Relaxed surfaces of Fe6TeO12 (R-3)

Miller indices refer to the conventional cell with roughly a = 8.9 Å, c = 8.4 Å. A slab's termination, or an adsorbate's site, needn't be the most stable one. Unless it was free, the lattice is the bulk crystal's, which may come from another functional.

A (0001) slab (48 Fe, 96 O and 8 Te atoms), relaxed in r2SCAN:
152
Lattice="8.9449 0 0 -0.0406 15.5221 0 0 0 24.8205" pbc="T T F"
O 8.138 1.475 7.176
O 3.546 6.352 7.169
O 6.117 7.694 7.153
O 3.645 9.236 7.176
O 7.998 14.113 7.169
O 1.624 15.455 7.153
O 1.085 3.761 7.687
O 7.165 4.921 7.701
O 0.659 6.876 7.693
O 5.537 11.522 7.687
O 2.672 12.682 7.701
O 5.111 14.637 7.693
Fe 8.211 3.26 8.003
Fe 1.999 5.488 7.987
Fe 7.615 6.749 7.997
Fe 3.719 11.021 8.003
Fe 6.451 13.25 7.987
Fe 3.123 14.51 7.997
Te 0.001 0.001 8.08
Te 4.453 7.762 8.08
Fe 5.664 0.803 8.514
Fe 2.368 2.479 8.539
Fe 5.41 4.444 8.544
Fe 1.172 8.564 8.514
Fe 6.82 10.24 8.539
Fe 0.917 12.205 8.544
O 3.624 1.014 8.627
O 6.207 2.632 8.602
O 3.55 4.058 8.579
O 8.076 8.775 8.627
O 1.714 10.393 8.602
O 8.002 11.819 8.579
O 0.754 1.435 9.244
O 5.315 6.387 9.236
O 5.206 9.196 9.244
O 0.822 14.148 9.236
O 2.851 7.716 9.268
O 7.303 15.477 9.268
O 8.203 3.718 9.992
O 1.637 5.241 9.961
O 8.053 6.544 9.98
O 3.71 11.479 9.992
O 6.089 13.002 9.961
O 3.56 14.305 9.98
O 5.467 1.041 10.544
O 2.658 2.542 10.547
O 5.35 4.242 10.546
O 0.975 8.802 10.544
O 7.11 10.303 10.547
O 0.858 12.003 10.546
Fe 3.581 0.76 10.723
Fe 8.033 8.521 10.723
Fe 6.531 2.709 10.752
Fe 3.32 4.309 10.782
Fe 2.039 10.47 10.752
Fe 7.772 12.07 10.782
Te 0.009 5.182 11.02
Te 4.461 12.943 11.02
Fe 0.828 1.884 11.224
Fe 5.719 6.121 11.195
Fe 2.435 7.541 11.233
Fe 5.28 9.645 11.224
Fe 1.227 13.882 11.195
Fe 6.887 15.302 11.233
O 1.817 0.151 11.462
O 7.933 1.485 11.483
O 3.693 6.101 11.486
O 6.269 7.912 11.462
O 3.44 9.246 11.483
O 8.145 13.862 11.486
O 0.854 3.808 12.058
O 7.354 5.164 12.078
O 0.796 6.585 12.067
O 5.306 11.569 12.058
O 2.861 12.925 12.078
O 5.248 14.346 12.067
O 6.108 2.62 12.742
O 1.615 10.381 12.742
O 3.721 1.2 12.754
O 3.663 3.977 12.763
O 8.174 8.961 12.754
O 8.116 11.738 12.763
O 0.824 1.684 13.335
O 5.529 6.299 13.337
O 5.276 9.445 13.335
O 1.037 14.06 13.337
O 2.7 7.633 13.358
O 7.152 15.395 13.358
Fe 2.082 0.243 13.588
Fe 7.743 1.663 13.625
Fe 3.689 5.9 13.597
Fe 6.534 8.004 13.588
Fe 3.25 9.424 13.625
Fe 8.141 13.661 13.597
Te 4.508 2.602 13.801
Te 0.015 10.363 13.801
Fe 1.198 3.475 14.039
Fe 5.65 11.236 14.039
Fe 6.931 5.076 14.069
Fe 0.936 7.024 14.098
Fe 2.438 12.837 14.069
Fe 5.388 14.785 14.098
O 8.112 3.542 14.274
O 1.859 5.242 14.274
O 7.995 6.743 14.276
O 3.619 11.303 14.274
O 6.311 13.003 14.274
O 3.502 14.504 14.276
O 5.409 1.24 14.841
O 5.259 4.067 14.828
O 0.916 9.001 14.841
O 0.767 11.828 14.828
O 2.88 2.543 14.859
O 7.332 10.304 14.859
O 1.666 0.068 15.552
O 8.147 1.397 15.584
O 3.763 6.349 15.576
O 6.118 7.829 15.552
O 3.655 9.158 15.584
O 8.215 14.11 15.576
O 0.967 3.726 16.241
O 7.255 5.152 16.219
O 0.893 6.77 16.193
O 5.419 11.487 16.241
O 2.762 12.913 16.219
O 5.345 14.531 16.193
Fe 8.052 3.34 16.276
Fe 2.149 5.305 16.282
Fe 7.797 6.981 16.306
Fe 3.559 11.101 16.276
Fe 6.602 13.066 16.282
Fe 3.305 14.742 16.306
Te 0.064 0.022 16.74
Te 4.516 7.783 16.74
Fe 5.847 1.035 16.823
Fe 2.518 2.296 16.833
Fe 5.251 4.525 16.818
Fe 1.354 8.796 16.823
Fe 6.971 10.057 16.833
Fe 0.758 12.286 16.818
O 3.858 0.909 17.127
O 6.297 2.863 17.12
O 3.433 4.023 17.133
O 8.31 8.67 17.127
O 1.804 10.624 17.12
O 7.885 11.784 17.133
O 5.324 6.309 17.644
O 0.831 14.07 17.644
O 7.345 0.09 17.667
O 0.971 1.432 17.651
O 2.852 7.851 17.667
O 5.423 9.193 17.651
